Relaxed point defects in PbSnP2S6 (P21)

Each is one defect in a periodic cell, named by the atoms that it adds and removes. Nearby atoms may have rearranged, and its site needn't be the most stable one. Unless it was free, the lattice is the bulk crystal's, which may come from another functional.

S in place of one P atom (P11Pb6S37Sn6, charge +3), loosely relaxed in r2SCAN:
60
Lattice="6.6479 7.6297 0.01 6.4457 0 9.3994 6.8502 -7.6297 -9.3793" pbc="T T T"
S 7.254 -5.434 -6.819
S 12.814 -1.472 -6.559
P 11.365 -0.058 -6.43
Pb 5.359 -4.022 -4.927
Pb 12.313 -3.882 -4.758
S 9.297 -3.138 -4.782
Pb 8.043 0.061 -4.782
Pb 14.749 -0.283 -4.693
S 11.026 0.733 -4.607
P 9.049 -4.219 -3.181
S 7.22 2.227 -2.985
P 8.721 3.585 -2.983
S 7.376 -5.179 -2.821
S 12.836 -1.656 -2.727
S 6.321 -1.491 -2.552
S 10.514 -4.566 -1.936
S 10.305 2.899 -1.923
S 15.858 -0.765 -1.78
P 14.491 -2.282 -1.74
S 2.615 -0.94 -1.744
P 7.889 5.225 -1.732
S 7.956 -1.947 -1.497
S 9.116 -0.218 -1.205
S 5.418 0.694 -0.248
S 12.264 -6.866 -0.149
S 12.313 0.663 -0.087
Sn 17.709 -1.762 -0.019
Sn 15.223 2.028 0.045
S 14.206 -3.092 0.093
Sn 8.709 2.051 0.082
S 7.5 4.315 0.076
S 7.586 -2.95 0.22
Sn 4.571 -1.85 0.157
Sn 2.063 1.944 0.155
Sn 11.358 -1.92 0.281
P 5.306 1.491 1.591
P 11.989 -6.071 1.671
P 11.982 1.445 1.732
S 10.577 -4.595 1.803
S 10.486 2.863 1.767
S 4.025 3.05 1.772
S 16.125 -0.656 2.009
S 2.81 -0.626 2.008
S 9.548 -0.847 2.147
S 7.189 1.946 2.288
S 13.62 2.255 2.619
S 5.888 -1.558 2.842
S 12.674 -1.583 2.825
P 4.519 -0.075 2.982
P 11.206 -0.181 3.059
S 8.735 4.541 4.55
S 8.95 -3.167 4.652
S 4.269 0.729 4.784
Pb 11.705 3.72 4.846
Pb 7.935 -0.283 4.874
S 10.98 0.574 4.886
P 8.519 3.724 6.4
S 7.141 2.254 6.485
S 12.686 5.907 6.697
S 10.232 3.208 7.321

S in place of one P atom (P11Pb6S37Sn6, charge -1), loosely relaxed in r2SCAN:
60
Lattice="6.6479 7.6297 0.01 6.4457 0 9.3994 6.8502 -7.6297 -9.3793" pbc="T T T"
S 7.252 -5.431 -6.809
S 12.88 -1.51 -6.566
P 11.431 -0.09 -6.45
Pb 12.067 -4.063 -4.777
Pb 5.419 -3.937 -4.824
S 8.97 -3.032 -4.628
Pb 14.718 -0.173 -4.616
S 11.151 0.685 -4.641
Pb 8.116 -0.209 -4.325
P 8.809 3.871 -2.978
P 8.666 -3.97 -2.882
S 13.921 2.218 -2.885
S 7.402 2.406 -2.809
S 6.223 -1.688 -2.634
S 12.976 -1.637 -2.612
S 10.496 3.3 -2.018
S 10.317 -4.461 -1.876
S 2.732 -0.68 -1.858
S 9.732 -0.252 -1.949
S 16.049 -0.822 -1.775
P 14.66 -2.285 -1.673
P 7.962 5.499 -1.731
S 7.707 -2.446 -1.451
Sn 8.891 1.626 -0.441
Sn 11.172 -1.617 -0.32
S 12.281 -6.852 -0.168
S 12.297 0.868 -0.062
Sn 18.006 -1.795 0.045
S 5.642 0.687 -0.039
Sn 2.072 2.008 0.029
S 7.061 -3.578 0.107
S 14.339 -3.096 0.146
Sn 4.186 -1.94 0.083
S 7.828 4.72 0.098
Sn 15.273 1.82 0.171
P 11.999 -6.068 1.675
P 5.357 1.557 1.737
S 10.595 -4.614 1.788
P 12.031 1.56 1.813
S 3.934 3.025 1.806
S 16.227 -0.752 1.994
S 10.61 2.976 1.967
S 9.509 -0.661 2.059
S 2.808 -0.621 2.114
S 13.755 2.144 2.713
S 6.98 2.235 2.733
S 12.659 -1.547 2.905
S 5.916 -1.494 2.956
P 11.23 -0.138 3.002
P 4.516 -0.036 3.039
S 8.935 -3.03 4.563
Pb 7.963 -0.158 4.634
Pb 11.752 3.605 4.587
S 8.921 4.579 4.617
S 10.936 0.653 4.839
S 4.169 0.795 4.843
P 8.592 3.723 6.418
S 7.133 2.324 6.476
S 12.715 6.069 6.741
S 10.246 3.08 7.367

S in place of one P atom (P11Pb6S37Sn6, charge -3), loosely relaxed in r2SCAN:
60
Lattice="6.6479 7.6297 0.01 6.4457 0 9.3994 6.8502 -7.6297 -9.3793" pbc="T T T"
S 7.258 -5.421 -6.814
S 12.864 -1.36 -6.598
P 11.345 -0.018 -6.452
Pb 12.632 -3.844 -4.881
S 8.582 -2.893 -4.771
Pb 8.128 -0.047 -4.606
S 10.989 0.671 -4.62
Pb 5.852 -3.85 -4.423
Pb 14.787 0.133 -4.266
S 9.9 -4.255 -3.982
P 8.757 3.765 -2.951
S 7.32 2.329 -2.813
S 12.987 -1.714 -2.656
S 13.741 2.047 -2.738
S 6.124 -1.558 -2.551
S 10.33 -4.221 -1.963
S 10.409 3.118 -1.979
P 7.968 -2.408 -1.859
S 16.053 -0.889 -1.786
S 2.68 -0.806 -1.755
P 14.66 -2.359 -1.679
S 9.19 -0.66 -1.663
P 7.942 5.356 -1.648
Sn 15.107 2.105 -0.519
Sn 4.788 -1.956 -0.207
S 12.314 -6.873 -0.1
Sn 11.066 -1.781 -0.061
S 5.652 0.708 -0.125
S 12.123 0.821 -0.078
Sn 8.684 1.839 -0.085
S 7.549 -3.077 0.097
S 7.638 4.508 0.147
S 14.336 -3.11 0.156
Sn 17.995 -1.77 0.203
Sn 2.011 1.855 0.312
P 11.932 -5.967 1.693
S 10.574 -4.532 1.703
P 5.396 1.45 1.733
P 11.898 1.563 1.774
S 16.17 -0.651 1.94
S 4.013 2.948 1.889
S 10.486 3.005 1.878
S 9.491 -0.756 2.038
S 2.84 -0.655 2.077
S 7.146 2.043 2.556
S 13.579 2.207 2.691
S 5.955 -1.647 2.81
S 12.629 -1.457 2.895
P 4.555 -0.189 2.983
P 11.147 -0.108 3.016
S 8.871 -3.086 4.631
Pb 11.727 3.51 4.617
S 8.849 4.471 4.639
Pb 7.726 -0.336 4.803
S 4.501 0.563 4.832
S 10.758 0.696 4.82
S 7.151 2.244 6.548
P 8.63 3.626 6.461
S 12.703 5.979 6.817
S 10.305 3.04 7.36

S in place of one P atom (P11Pb6S37Sn6, charge -5), loosely relaxed in r2SCAN:
60
Lattice="6.6479 7.6297 0.01 6.4457 0 9.3994 6.8502 -7.6297 -9.3793" pbc="T T T"
S 10.74 -4.557 -7.588
S 7.246 -5.411 -6.898
S 12.776 -1.473 -6.657
P 11.338 -0.037 -6.525
S 9.1 -3.07 -4.903
Pb 11.928 -3.961 -4.667
S 11.072 0.668 -4.701
Pb 14.824 -0.09 -4.629
Pb 5.367 -3.724 -4.525
Pb 8.114 -0.439 -4.218
S 7.466 -5.397 -2.999
P 8.622 -3.624 -2.939
S 5.942 -1.677 -2.888
P 8.755 3.807 -2.888
S 7.382 2.345 -2.789
S 12.967 -1.634 -2.743
S 10.463 -4.283 -2.103
S 10.48 3.223 -1.991
S 16.012 -0.847 -1.879
S 9.894 -0.179 -1.925
P 14.622 -2.3 -1.78
S 2.639 -0.73 -1.822
P 7.891 5.454 -1.671
Sn 4.9 -2.185 -0.636
Sn 10.848 -2.056 -0.446
S 8.242 -1.895 -0.445
S 12.269 -6.846 -0.205
Sn 15.17 1.962 -0.181
S 5.534 0.857 -0.133
S 14.287 -3.099 0.046
Sn 8.556 0.878 -0.024
Sn 18.104 -1.83 0.115
S 12.626 0.772 0.095
Sn 2.009 1.95 0.128
S 7.564 4.669 0.117
S 7.253 -3.454 0.52
P 11.954 -6.011 1.626
S 10.554 -4.583 1.723
P 5.315 1.605 1.709
S 16.165 -0.661 1.862
P 12.162 1.535 1.881
S 10.754 2.962 1.858
S 2.787 -0.632 2.078
S 9.561 -0.714 2.199
S 6.958 2.228 2.675
S 5.932 -1.42 2.934
S 12.655 -1.539 3.046
P 4.472 -0.032 2.959
S 13.756 2.038 3.013
P 11.261 -0.087 3.1
Pb 11.836 3.553 4.548
S 8.9 4.51 4.547
S 8.856 -3.036 4.653
Pb 7.927 -0.17 4.751
S 4.165 0.821 4.793
S 10.851 0.828 4.865
S 7.1 2.305 6.444
P 8.579 3.689 6.354
S 12.69 6.05 6.709
S 10.212 3.059 7.33

S in place of one P atom (P11Pb6S37Sn6, charge -7), relaxed in r2SCAN:
60
Lattice="6.6479 7.6297 0.01 6.4457 0 9.3994 6.8502 -7.6297 -9.3793" pbc="T T T"
S 7.219 -5.573 -7.011
S 12.578 -1.407 -6.637
P 11.209 0.087 -6.567
S 9.168 -2.289 -5.111
S 9.207 -5.455 -4.926
S 10.911 0.885 -4.777
Pb 7.049 -3.908 -4.506
Pb 8.055 0.011 -4.518
Pb 11.205 -3.853 -4.364
Pb 14.561 0.023 -4.241
P 8.792 3.812 -2.843
S 7.297 2.454 -2.667
S 6.114 -1.412 -2.519
S 13.443 1.776 -2.548
S 12.815 -1.781 -2.369
P 7.909 -2.394 -1.972
S 10.417 3.128 -1.883
S 10.431 -4.33 -1.794
S 15.971 -0.904 -1.845
S 2.757 -0.756 -1.68
S 9.25 -0.789 -1.725
P 14.591 -2.383 -1.629
P 8.016 5.414 -1.548
Sn 15.064 2.053 -0.585
S 12.19 -6.895 -0.25
Sn 11.019 -2.361 -0.298
Sn 4.883 -1.911 -0.186
S 5.784 0.692 -0.098
S 7.543 -3.094 -0.02
S 12.104 0.954 0.106
S 14.42 -3.145 0.235
Sn 17.887 -1.736 0.243
Sn 2.055 1.851 0.204
Sn 8.868 1.924 0.192
S 7.704 4.583 0.262
P 11.859 -5.955 1.534
S 10.557 -4.477 1.729
S 16.072 -0.406 1.682
P 5.465 1.513 1.724
S 4.061 2.974 1.679
P 11.908 1.709 1.908
S 10.486 3.17 1.983
S 2.959 -0.652 2.153
S 9.435 -0.558 2.227
S 7.121 2.208 2.624
S 6.102 -1.639 2.696
S 13.574 2.376 2.825
S 12.587 -1.292 3.049
P 4.713 -0.187 2.977
P 11.121 0.057 3.138
S 8.905 -3.032 4.749
Pb 7.741 -0.166 4.717
S 8.863 4.482 4.679
S 4.833 0.393 4.877
Pb 11.808 3.635 4.879
S 10.766 0.885 4.958
P 8.551 3.631 6.451
S 7.143 2.23 6.575
S 12.792 6.033 6.904
S 10.252 3.111 7.415

S in place of one P atom (P11Pb6S37Sn6, charge +2, atomic moments summing to 0.7 μB), loosely relaxed in r2SCAN:
60
Lattice="6.6479 7.6297 0.01 6.4457 0 9.3994 6.8502 -7.6297 -9.3793" pbc="T T T"
S 7.243 -5.48 -6.819
S 12.785 -1.533 -6.522
P 11.367 -0.09 -6.425
Pb 5.342 -4.047 -4.894
S 9.072 -3.082 -4.812
Pb 12.08 -4.015 -4.702
Pb 14.688 -0.295 -4.598
Pb 8.136 -0.102 -4.613
S 11.064 0.719 -4.6
P 8.802 -3.998 -3.077
S 7.235 2.242 -2.965
P 8.728 3.609 -2.954
S 7.298 -5.285 -2.849
S 12.889 -1.656 -2.648
S 6.264 -1.629 -2.645
S 10.402 -4.499 -2.013
S 10.312 2.876 -1.943
S 2.68 -0.902 -1.786
S 9.273 -0.761 -1.775
S 15.943 -0.802 -1.775
S 7.932 -2.253 -1.732
P 14.562 -2.295 -1.703
P 7.935 5.265 -1.691
S 12.221 -6.909 -0.155
S 5.744 0.712 -0.113
S 12.279 0.745 -0.12
Sn 15.278 1.929 -0.011
S 7.654 -3.053 0.102
S 14.272 -3.097 0.137
Sn 17.775 -1.819 0.053
Sn 2.016 1.958 0.099
S 7.596 4.455 0.146
Sn 4.623 -1.795 0.16
Sn 11.317 -1.836 0.208
Sn 8.696 2.04 0.237
P 11.981 -6.099 1.671
P 5.372 1.536 1.696
P 12.015 1.581 1.698
S 10.575 -4.629 1.788
S 3.961 2.995 1.778
S 10.584 3.053 1.774
S 2.887 -0.668 1.991
S 16.126 -0.677 2.021
S 9.486 -0.589 1.962
S 7.063 2.184 2.62
S 13.682 2.287 2.577
S 12.556 -1.484 2.826
S 5.958 -1.543 2.858
P 4.555 -0.09 3
P 11.148 -0.028 2.987
S 8.823 4.558 4.576
S 8.932 -3.152 4.662
S 4.227 0.695 4.808
S 10.835 0.72 4.813
Pb 11.761 3.714 4.827
Pb 7.896 -0.229 4.917
P 8.545 3.722 6.396
S 7.117 2.283 6.492
S 12.706 5.933 6.767
S 10.212 3.109 7.346

S in place of one P atom (P11Pb6S37Sn6, charge -2, atomic moments summing to 0.6 μB), loosely relaxed in r2SCAN:
60
Lattice="6.6479 7.6297 0.01 6.4457 0 9.3994 6.8502 -7.6297 -9.3793" pbc="T T T"
S 7.216 -5.404 -6.753
S 12.812 -1.48 -6.567
P 11.36 -0.061 -6.475
Pb 5.371 -4.065 -4.772
S 9.147 -2.979 -4.791
Pb 12.02 -3.991 -4.748
S 11.026 0.687 -4.656
Pb 14.822 -0.08 -4.62
Pb 8.032 -0.319 -4.274
S 7.431 -5.324 -2.937
P 8.753 -3.743 -2.934
P 8.751 3.855 -2.93
S 7.355 2.387 -2.774
S 12.951 -1.628 -2.663
S 6.215 -1.714 -2.335
S 10.452 -4.371 -1.994
S 16.045 -0.832 -1.858
S 2.695 -0.697 -1.85
S 9.743 -0.218 -1.918
S 10.435 3.299 -1.947
P 14.651 -2.276 -1.739
P 7.894 5.494 -1.706
S 7.687 -2.153 -0.902
Sn 11.182 -1.701 -0.413
Sn 8.786 1.604 -0.384
Sn 4.444 -1.83 -0.155
S 12.301 -6.836 -0.138
S 5.558 0.776 -0.094
Sn 15.366 1.893 -0.084
Sn 2.102 2.035 -0.066
S 12.533 0.707 -0.006
S 14.331 -3.078 0.088
Sn 18.063 -1.799 0.118
S 7.649 4.714 0.102
S 7.161 -3.625 0.39
P 11.981 -6.034 1.693
P 5.32 1.587 1.732
S 10.581 -4.588 1.781
P 12.11 1.424 1.823
S 3.917 3.066 1.799
S 16.182 -0.707 1.929
S 10.672 2.84 1.878
S 9.509 -0.734 2.08
S 2.776 -0.618 2.086
S 6.974 2.21 2.691
S 13.754 2.01 2.848
S 5.892 -1.474 2.91
S 12.646 -1.664 2.996
P 11.232 -0.231 3.021
P 4.467 -0.035 2.991
Pb 11.784 3.484 4.48
S 8.879 -3.064 4.606
Pb 7.91 -0.187 4.596
S 8.9 4.536 4.559
S 10.929 0.618 4.838
S 4.167 0.811 4.81
P 8.576 3.715 6.363
S 7.131 2.308 6.471
S 12.694 6.101 6.713
S 10.225 3.094 7.348

S in place of one P atom (P11Pb6S37Sn6, charge -4, atomic moments summing to 0.7 μB), relaxed in r2SCAN:
60
Lattice="6.6479 7.6297 0.01 6.4457 0 9.3994 6.8502 -7.6297 -9.3793" pbc="T T T"
S 7.244 -5.388 -6.873
S 12.8 -1.455 -6.622
P 11.353 -0.028 -6.478
S 9.075 -3.018 -4.81
Pb 11.978 -3.953 -4.653
Pb 14.832 -0.1 -4.652
S 11.08 0.68 -4.657
Pb 5.407 -3.692 -4.552
Pb 8.081 -0.389 -4.226
S 7.494 -5.297 -2.865
P 8.732 -3.627 -2.858
S 5.957 -1.657 -2.877
P 8.765 3.854 -2.898
S 7.397 2.37 -2.761
S 12.98 -1.613 -2.726
S 10.542 -4.302 -2.088
S 16.05 -0.87 -1.891
S 9.765 -0.258 -1.877
S 10.461 3.256 -1.943
P 14.631 -2.298 -1.774
S 2.656 -0.712 -1.807
P 7.895 5.48 -1.659
Sn 4.886 -2.057 -0.616
S 8.206 -2.225 -0.474
Sn 10.846 -2.04 -0.308
Sn 8.692 1.451 -0.317
S 12.271 -6.836 -0.174
Sn 15.232 1.77 -0.161
S 5.673 0.854 -0.131
S 14.304 -3.083 0.059
Sn 18.078 -1.815 0.124
S 12.631 0.706 0.095
S 7.581 4.674 0.125
Sn 1.986 1.961 0.158
S 7.188 -3.726 0.414
P 11.948 -6.002 1.656
S 10.53 -4.594 1.746
P 5.362 1.587 1.708
S 10.749 2.947 1.83
S 3.924 3.05 1.776
S 16.177 -0.681 1.915
P 12.145 1.495 1.873
S 9.473 -0.667 2.054
S 2.776 -0.618 2.077
S 6.981 2.231 2.701
S 5.912 -1.476 2.901
P 4.485 -0.051 2.944
S 12.576 -1.57 3
P 11.169 -0.124 3.022
S 13.712 1.996 3.041
Pb 11.732 3.545 4.503
S 8.867 4.539 4.541
S 8.891 -3.032 4.645
Pb 7.853 -0.15 4.692
S 4.206 0.792 4.78
S 10.743 0.775 4.789
S 7.1 2.304 6.434
P 8.576 3.691 6.354
S 12.692 6.062 6.731
S 10.218 3.051 7.298

S in place of one P atom (P11Pb6S37Sn6, charge -6, atomic moments summing to 0.7 μB), loosely relaxed in r2SCAN:
60
Lattice="6.6479 7.6297 0.01 6.4457 0 9.3994 6.8502 -7.6297 -9.3793" pbc="T T T"
S 7.303 -5.659 -6.999
S 12.6 -1.541 -6.659
P 11.279 -0.009 -6.532
S 8.931 -2.427 -5.056
Pb 6.679 -3.893 -4.693
S 11.032 0.705 -4.696
Pb 8.029 -0.006 -4.565
S 9.008 -5.518 -4.452
Pb 14.438 -0.206 -4.352
Pb 11.096 -3.861 -4.291
P 8.805 3.809 -2.892
S 7.301 2.458 -2.716
S 6.223 -1.507 -2.587
S 13.69 1.974 -2.556
S 12.804 -1.741 -2.348
P 8.07 -2.404 -1.945
S 10.422 3.119 -1.91
S 15.945 -0.873 -1.84
S 2.79 -0.768 -1.735
S 9.315 -0.71 -1.701
S 10.55 -4.241 -1.643
P 14.588 -2.358 -1.611
P 8.028 5.419 -1.604
Sn 15.234 2.171 -0.409
Sn 4.949 -1.955 -0.277
S 12.188 -6.923 -0.216
Sn 11.066 -2.178 -0.207
S 5.685 0.744 -0.121
S 7.626 -3.009 0.048
S 12.177 0.977 0.017
Sn 2.076 1.852 0.082
Sn 8.764 1.956 0.144
S 14.416 -3.154 0.235
Sn 17.856 -1.767 0.209
S 7.695 4.606 0.212
P 11.922 -6.02 1.597
P 5.396 1.501 1.733
S 10.667 -4.506 1.847
S 16.093 -0.453 1.775
P 11.922 1.739 1.816
S 3.919 2.9 1.809
S 10.483 3.178 1.909
S 2.903 -0.675 2.233
S 9.433 -0.528 2.177
S 7.065 2.221 2.592
S 6.081 -1.635 2.72
S 13.573 2.405 2.769
S 12.608 -1.249 2.975
P 4.676 -0.198 2.993
P 11.122 0.094 3.068
S 8.919 -3.038 4.7
Pb 7.717 -0.143 4.697
S 8.851 4.523 4.676
Pb 11.848 3.652 4.789
S 4.813 0.466 4.866
S 10.804 0.905 4.897
P 8.532 3.663 6.45
S 7.126 2.258 6.564
S 12.8 6.045 6.86
S 10.229 3.123 7.412
